Relaxed surfaces of Sr3Ca3Ti2Ge4O18 (P1)

Miller indices refer to the conventional cell with roughly a = 7.6 Å, b = 7.6 Å, c = 12.0 Å, alpha = 71.5°, beta = 90.0°, gamma = 90.0°. A slab's termination, or an adsorbate's site, needn't be the most stable one. Unless it was free, the lattice is the bulk crystal's, which may come from another functional.

A (010) slab (12 Ca, 16 Ge, 72 O, 12 Sr and 8 Ti atoms), relaxed in r2SCAN with the first 49 atoms held:
120
Lattice="7.5888 0 0 -0.0031 12.0394 0 0 0 29.8622" pbc="T T F"
O 7.549 9.96 11.956
O 1.731 0.003 12.531
O 1.674 6.18 12.464
O 5.904 6.171 12.531
O 5.849 11.975 12.514
O 0.032 1.966 12.946
Sr 3.796 7.812 13.026
Ge 1.899 1.795 13.053
Ti 5.694 1.804 13.053
O 3.755 1.543 13.18
Ca 7.563 7.86 13.187
O 2.093 3.62 13.483
O 5.479 3.686 13.494
O 5.514 9.535 13.632
O 2.048 9.543 13.659
Ti 1.897 5.41 14.243
Ge 5.688 5.411 14.244
O 3.819 5.612 14.185
Ca 3.807 11.361 14.187
Sr -0.002 11.452 14.291
O 7.547 5.147 14.384
O 5.883 1.324 14.933
O 1.674 1.363 14.918
O 1.743 7.233 14.945
O 5.855 7.204 14.95
O 7.578 9.206 15.32
Sr 3.781 2.978 15.422
Ge 1.894 9.041 15.466
Ge 5.689 9.03 15.464
Ca 0.019 3.008 15.562
O 3.8 8.755 15.611
O 2.122 10.895 15.873
O 5.465 10.886 15.877
O 5.51 4.75 16
O 2.058 4.709 16.054
Ge 1.895 0.582 16.644
Ge 5.697 0.573 16.644
O 3.787 0.795 16.596
Ca 3.812 6.556 16.57
Sr 7.582 6.646 16.685
O 0.009 0.29 16.775
O 5.846 2.333 17.322
O 1.718 2.35 17.341
O 1.699 8.602 17.272
O 5.916 8.606 17.302
O 0.029 4.355 17.719
Sr 3.799 10.214 17.8
Ge 1.9 4.199 17.865
Ti 5.694 4.201 17.865
O 1.586 3.916 7.404
O 1.955 9.8 7.718
O 7.433 11.414 7.701
O 2.294 0.917 7.949
O 4.697 10.459 7.861
Ge 1.556 11.387 8.19
Sr 3.669 5.214 8.286
O 5.345 1.235 8.409
Ca 0.248 5.46 8.399
Ge 5.842 11.563 8.395
Ge 1.873 2.607 8.495
O 1.968 7.081 8.775
O 5.51 7.097 8.753
O 5.939 4.28 8.918
Ca 3.623 8.799 8.89
O 0.236 2.198 9.237
Sr 0.096 8.944 9.219
Ge 6.064 2.603 9.266
O 3.418 2.971 9.263
O 1.631 11.186 10.001
O 6.088 11.185 10.132
O 1.647 4.863 10.152
Sr 3.685 0.693 10.505
O 7.522 6.8 10.509
Ge 1.885 6.607 10.589
Ti 5.628 6.882 10.558
O 3.808 6.258 10.731
Ca 0.135 0.648 10.99
O 5.682 2.344 11
O 2.102 8.474 11.018
O 5.414 8.641 10.987
O 1.973 2.217 11.311
Ca 3.426 3.985 11.499
Ti 1.915 10.215 11.844
Ge 5.698 10.281 11.823
O 3.823 10.505 11.769
Sr 0.005 4.257 11.863
Ca 7.478 10.237 17.95
O 3.753 3.907 18.1
O 5.489 6.08 18.3
O 2.056 5.969 18.44
O 2.012 11.947 18.393
O 5.578 11.954 18.358
Ca 3.793 1.579 18.928
O 3.822 7.996 18.959
Sr 7.556 1.653 19.058
Ti 1.916 7.808 19.126
Ge 5.692 7.776 19.058
O 7.562 7.57 19.155
O 5.843 9.571 19.639
O 1.612 3.628 19.7
O 5.984 3.87 19.833
O 1.748 9.674 19.912
Ge 1.908 11.52 20.165
Ca 0.159 5.482 20.272
O 3.7 11.161 20.369
O 0.068 11.484 20.371
Sr 3.772 5.437 20.478
O 5.469 1.236 20.621
Ti 5.665 11.329 20.555
O 2.07 1.181 20.782
O 5.587 7.206 20.848
O 2.031 7.319 20.898
Ca 3.918 8.959 21.139
Ge 5.688 2.83 21.295
Sr 7.475 8.89 21.409
Ti 1.652 3.063 21.469
O 7.382 2.816 21.834
O 4.175 3.403 21.876
O 1.748 4.67 22.042
O 5.645 10.436 22.061

A (010) slab (12 Ca, 16 Ge, 72 O, 12 Sr and 8 Ti atoms), relaxed in r2SCAN with the first 50 atoms held:
120
Lattice="7.5888 0 0 -0.0031 12.0394 0 0 0 29.9024" pbc="T T F"
Sr 7.581 9.062 11.921
O 0.008 2.705 12.011
O 1.698 11.018 12.507
O 5.915 11.021 12.537
O 5.845 4.749 12.558
O 1.718 4.766 12.576
Sr 3.801 0.59 13.036
O 0.028 6.771 12.954
Ge 1.899 6.614 13.1
Ti 5.693 6.616 13.101
Ca 0.012 0.62 13.181
O 3.755 6.344 13.25
O 2.103 8.452 13.532
O 5.483 8.516 13.549
O 2.062 2.312 13.648
O 5.55 2.326 13.624
Ca 3.767 4.112 14.185
O 3.826 10.426 14.241
Sr 0.001 4.218 14.321
Ti 1.903 10.224 14.293
Ge 5.693 10.229 14.291
O 7.549 9.96 14.409
O 1.674 6.18 14.918
O 1.731 0.003 14.985
O 5.904 6.171 14.984
O 5.849 11.975 14.967
O 0.032 1.966 15.4
Ge 1.899 1.795 15.506
Ti 5.694 1.804 15.506
Sr 3.796 7.812 15.479
O 3.755 1.543 15.633
Ca 7.563 7.86 15.64
O 2.093 3.62 15.936
O 5.479 3.686 15.948
O 2.048 9.543 16.112
O 5.514 9.535 16.085
O 3.819 5.612 16.638
Ca 3.807 11.361 16.64
Ti 1.897 5.41 16.696
Ge 5.688 5.411 16.697
Sr -0.002 11.452 16.744
O 7.547 5.147 16.837
O 5.883 1.324 17.387
O 1.674 1.363 17.371
O 1.743 7.233 17.398
O 5.855 7.204 17.404
O 7.578 9.206 17.773
Sr 3.781 2.978 17.875
Ge 1.894 9.041 17.919
Ge 5.689 9.03 17.917
O 4.982 3.056 7.779
O 1.716 8.736 7.774
O 2.207 2.652 7.872
O 0.045 4.211 7.873
Ge 1.724 4.199 8.387
Ti 5.905 4.348 8.393
Sr 3.796 10.133 8.375
O 2.322 5.823 8.524
O 5.317 6.112 8.536
Ca 0.228 10.306 8.537
O 2.011 11.868 8.902
O 5.567 11.959 8.881
Ca 3.789 1.59 9.074
Ti 1.873 7.671 9.151
O 5.965 9.302 9.249
Sr 0.159 1.726 9.308
O 0.001 7.272 9.527
Ge 5.725 7.578 9.457
O 3.78 7.956 9.494
O 1.613 3.847 10.196
O 5.988 3.863 10.183
O 1.734 9.601 10.272
O 7.523 11.582 10.585
Sr 3.733 5.444 10.675
Ge 1.935 11.413 10.682
Ge 5.676 11.66 10.671
O 3.896 11.068 10.835
Ca 0.093 5.471 10.982
O 2.133 1.273 11.071
O 5.414 1.369 11.076
O 5.556 7.172 11.227
O 2.025 7.056 11.309
Ca 3.619 8.845 11.722
O 3.786 3.274 11.843
Ge 1.9 2.982 11.88
Ge 5.705 3.019 11.87
Ca 7.469 3.021 18.04
O 3.798 8.729 18.146
O 5.458 10.869 18.322
O 5.547 4.745 18.426
O 2.077 10.836 18.421
O 2.018 4.755 18.503
O 3.78 0.78 18.984
Ca 3.817 6.434 18.99
Ge 5.693 0.536 19.095
Ge 1.898 0.615 19.114
Sr 7.551 6.498 19.126
O 0.006 0.337 19.19
O 5.819 2.352 19.685
O 1.657 8.503 19.748
O 5.976 8.693 19.803
O 1.711 2.426 19.869
Ge 1.907 4.305 20.247
Ca 0.19 10.328 20.322
Sr 3.754 10.277 20.441
O 3.667 3.902 20.505
O 0.075 4.245 20.453
Ti 5.653 4.088 20.638
O 5.471 6.044 20.695
O 2.001 0.058 20.86
O 2.057 6.019 20.854
O 5.593 12.014 20.863
Ca 3.885 1.686 21.163
Ge 5.672 7.671 21.293
Sr 7.497 1.644 21.425
Ti 1.679 7.915 21.515
O 7.367 7.717 21.812
O 4.148 8.238 21.847
O 5.659 3.184 22.125
O 1.763 9.497 22.136

A (011) slab (12 Ca, 16 Ge, 72 O, 12 Sr and 8 Ti atoms), relaxed in r2SCAN with the first 53 atoms held:
120
Lattice="7.5888 0 0 -0.0022 12.0296 0 0 0 29.9471" pbc="T T F"
Ge 1.897 4.826 11.922
Ge 5.692 4.816 11.927
Sr 0.002 10.838 11.937
O 3.803 4.684 12.209
O 2.063 8.91 12.542
O 5.55 8.907 12.515
O 5.858 3.047 12.612
O 1.746 3.067 12.59
O 3.822 1.314 12.955
Ti 1.9 1.187 13.122
Ge 5.691 1.189 13.122
Sr 3.802 7.165 13.086
Ca 0.013 7.275 13.184
O 7.55 1.062 13.392
O 1.702 5.558 13.63
O 2.094 11.329 13.588
O 5.48 11.389 13.558
O 5.919 5.579 13.652
O 0.033 9.683 14.151
Ca 3.815 3.5 14.296
Sr 7.585 3.642 14.334
Ge 1.9 9.611 14.339
Ti 5.695 9.618 14.334
O 3.756 9.486 14.591
O 5.513 1.714 14.924
O 2.062 1.713 14.991
O 5.853 7.8 15.024
O 1.732 7.865 14.997
O 3.83 6.125 15.372
Ti 1.907 5.994 15.535
Ge 5.697 5.997 15.53
Sr 3.782 11.978 15.525
Ca 0.022 0.057 15.618
O 7.553 5.853 15.786
O 2.107 4.12 15.989
O 5.487 4.182 15.964
O 1.675 10.384 16.09
O 5.884 10.362 16.126
O 0.032 2.429 16.535
Ge 1.903 2.391 16.746
Ti 5.697 2.393 16.745
Ca 3.811 8.313 16.73
Sr 0.002 8.448 16.759
O 3.759 2.264 17.028
O 1.721 0.598 17.436
O 5.849 0.573 17.431
O 2.051 6.541 17.399
O 5.517 6.519 17.382
O 3.788 10.937 17.773
Sr 3.8 4.777 17.931
Ge 1.895 10.795 17.94
Ge 5.698 10.788 17.945
Ca 7.567 4.912 18.03
O 2.429 4.883 7.673
O 5.391 5.096 7.773
O 5.763 11.1 7.79
Sr 3.765 9.736 8.378
O 2.282 1.709 8.51
O 5.232 1.972 8.535
Ti 1.776 3.516 8.47
Ge 5.788 3.61 8.485
O 7.551 3.57 8.545
Ca 7.356 9.578 8.563
O 1.795 7.903 8.917
O 5.685 7.961 8.911
Ca 3.794 6.142 9.1
Ti 5.725 0.146 9.175
O 7.564 0.542 9.344
Sr 7.453 6.144 9.304
O 1.626 10.562 9.285
Ge 1.847 0.264 9.466
O 3.771 11.934 9.686
O 2.077 4.004 10.209
O 5.518 4.025 10.236
O 5.869 10.243 10.278
O 3.7 8.722 10.6
Ge 1.914 8.202 10.706
Ge 5.622 8.422 10.693
Sr 3.847 2.311 10.752
Ca 7.498 2.428 10.909
O 0.065 8.311 10.918
O 2.204 6.468 11.12
O 5.457 6.558 11.117
O 1.733 0.723 11.234
O 5.848 0.777 11.334
O 0.004 4.934 11.626
Ca 3.967 10.85 11.796
O 2.12 8.925 18.33
O 7.572 10.622 18.317
O 1.697 3.11 18.414
O 5.438 9.008 18.367
O 5.839 3.222 18.577
O 7.509 7.09 18.918
Ca 3.753 1.269 19.07
Ge 5.691 7.39 19.09
Sr 7.577 1.322 19.185
Ge 1.885 7.228 19.153
O 3.898 6.999 19.364
O 1.808 5.489 19.73
O 2.142 11.192 19.773
O 5.468 11.353 19.781
O 3.841 3.674 20.146
O 7.53 3.661 20.406
Ge 5.661 3.436 20.54
Ti 1.872 3.665 20.536
Sr 3.802 9.398 20.508
Ca 7.509 9.61 20.622
O 2.044 1.727 20.735
O 5.88 7.765 20.827
O 1.746 7.947 20.845
O 5.604 1.716 21.006
Ge 1.956 0.094 21.311
Ca 3.694 5.827 21.38
O 5.604 4.808 21.649
Sr 0.062 6.017 21.596
Ti 5.438 11.84 21.56
O 0.346 11.683 21.731
O 3.534 11.694 21.965
O 2.003 4.483 22.095
O 5.799 10.287 22.172

A (001) slab (6 Ca, 8 Ge, 36 O, 6 Sr and 4 Ti atoms), relaxed in r2SCAN with the first 20 atoms held:
60
Lattice="7.5888 0 0 0.0008 7.6112 0 0 0 25.1703" pbc="T T F"
O 3.789 0.836 11.508
O 1.676 6.676 11.502
O 5.885 6.703 11.534
O 0.034 4.615 11.556
Ge 1.896 0.95 11.695
Ge 5.698 0.952 11.703
Ge 1.901 4.771 11.685
Ti 5.696 4.768 11.676
O 2.064 2.844 11.783
O 5.552 2.817 11.778
O 0.01 1.167 11.93
O 3.758 4.97 11.883
Ca 0.014 2.938 13.537
O 1.733 4.845 13.549
O 2.126 0.766 13.577
O 5.47 0.774 13.584
Sr 3.803 2.81 13.611
O 5.854 4.85 13.619
Sr 0.004 6.701 13.55
Ca 3.813 6.631 13.67
O 3.825 4.75 7.659
O 0.037 0.912 7.772
O 1.879 2.807 7.789
O 5.692 2.878 7.764
Ti 5.729 0.982 7.948
Ti 1.982 4.701 7.939
Ge 1.892 0.946 8.001
O 3.744 0.984 7.994
Ge 5.676 4.741 7.974
O 7.537 4.79 8.017
O 5.682 6.614 7.952
O 1.884 6.694 7.967
Ca 0.028 6.682 9.564
Ca 3.782 2.748 9.732
Sr 0.007 2.876 9.71
Sr 3.792 6.65 9.73
O 5.822 1.044 9.792
O 1.736 1.064 9.826
O 2.105 4.616 9.788
O 5.451 4.595 9.777
O 7.584 0.822 15.316
O 5.884 2.853 15.342
O 3.838 4.648 15.342
O 1.734 2.82 15.354
Ge 1.907 0.973 15.502
Ge 5.686 0.978 15.488
Ti 1.897 4.779 15.549
Ge 5.705 4.781 15.522
O 2.049 6.702 15.565
O 5.534 6.681 15.566
O 3.802 1.162 15.666
O 7.56 4.953 15.691
Ca 3.845 2.992 17.116
Ca 7.554 6.889 17.059
Sr 7.586 2.871 17.285
Sr 3.811 6.71 17.348
O 1.741 0.96 17.372
O 5.832 0.983 17.365
O 2.104 4.608 17.414
O 5.533 4.647 17.382

A (101) slab (12 Ca, 16 Ge, 72 O, 12 Sr and 8 Ti atoms), relaxed in r2SCAN with the first 47 atoms held:
120
Lattice="7.6112 0 0 3.8201 13.7075 0 0 0 28.721" pbc="T T F"
O 8.378 5.946 11.912
O 8.448 3.302 12.151
Ca 6.793 10.241 12.187
Sr 2.885 10.265 12.225
O 4.971 3.632 12.333
O 2.821 7.621 12.517
O 4.59 0.903 12.588
Ge 8.58 7.644 12.767
Ti 4.766 7.663 12.79
O 1.038 0.757 12.931
O 6.708 7.64 12.948
Sr 2.811 5.046 13.327
O 4.592 11.782 13.276
Ca 6.631 5.09 13.367
O 8.79 12.077 13.387
O 8.66 9.293 13.681
Ge 0.953 2.408 13.85
Ti 4.768 2.387 13.833
O 2.818 2.552 13.769
O 6.704 2.165 13.912
O 4.607 9.153 14.021
O 4.653 6.453 14.295
Ca 10.586 13.421 14.354
Sr 6.698 13.452 14.353
O 8.808 6.777 14.478
O 6.642 10.819 14.612
O 8.385 4.102 14.7
Ge 4.781 10.831 14.891
Ti 8.572 10.833 14.889
O 4.85 3.918 15.039
O 10.513 10.819 15.073
O 4.616 1.221 15.371
Sr 6.657 8.207 15.424
Ca 2.805 8.254 15.474
O 1.168 1.546 15.559
O 6.685 5.735 15.844
O 4.87 12.53 15.802
Ge 4.763 5.562 15.945
Ge 8.582 5.553 15.933
O 2.849 5.277 16.022
O 8.42 12.34 16.126
Sr 6.701 2.899 16.449
O 8.454 9.626 16.394
Ca 2.939 2.882 16.451
O 5.008 9.978 16.553
O 6.677 0.267 16.709
O 4.603 7.227 16.799
O 3.737 1.57 7.485
O 4.831 13.347 7.66
Sr 2.925 4.063 8.066
O 8.784 10.992 8.294
Ge 0.791 1.046 8.608
O 6.61 1.012 8.686
O 4.726 8.217 8.73
Sr 6.685 12.189 8.67
Ti 4.8 1.364 8.8
O 1.256 2.668 8.9
Ca 10.491 12.245 9.025
O 4.573 5.422 9.123
O 8.875 5.687 9.198
O 6.724 9.826 9.478
Sr 6.637 6.952 9.658
Ge 4.826 9.614 9.734
Ge 8.603 9.933 9.713
O 2.813 9.578 9.816
O 4.598 2.802 9.871
Ca 3.044 7.109 9.992
O 8.199 13.688 9.977
O 4.715 11.401 10.16
O 1.234 0.459 10.283
O 6.76 4.395 10.442
Ge 4.841 4.539 10.644
Ge 8.576 4.685 10.666
O 2.788 4.328 10.87
O 8.348 8.524 10.983
O 8.563 11.215 11.003
Sr 6.691 1.945 11.239
Ca 2.75 2.037 11.321
O 4.962 9.005 11.413
O 10.43 13.057 11.486
O 4.881 6.161 11.58
Ti 4.825 12.944 11.718
Ge 8.548 12.93 11.707
O 6.665 12.677 11.889
Ge 0.985 0.314 17.005
Ge 4.783 0.265 16.993
O 8.685 7.004 17.132
O 2.896 0.289 17.261
O 8.539 4.234 17.263
Ca 6.611 11.358 17.336
Sr 10.526 11.349 17.469
O 4.872 4.707 17.679
O 4.842 1.914 17.817
O 2.847 8.923 17.964
Ti 4.792 8.544 18.097
O 6.674 8.552 18.076
Ge 8.557 8.69 18.052
O 0.81 1.701 18.354
O 4.79 12.708 18.354
Sr 2.821 6.041 18.629
O 8.375 10.466 18.756
O 8.911 13.166 18.834
Ge 8.52 3.624 18.935
O 2.791 3.36 18.995
Ti 4.787 3.246 19.07
O 6.709 3.349 19.23
Ca 6.953 6.466 19.226
O 4.604 7.546 19.587
O 8.74 7.879 19.651
O 4.432 10.468 19.663
Sr 2.763 0.935 19.792
Ca 6.609 1.005 19.771
O 8.569 5.044 19.938
Ti 8.406 11.731 20.006
Ge 4.879 12.09 20.07
O 6.635 12.147 20.411
O 4.724 2.161 20.483
Ca 2.804 9.133 20.476
O 4.278 13.446 20.925
O 9.524 11.142 21.162
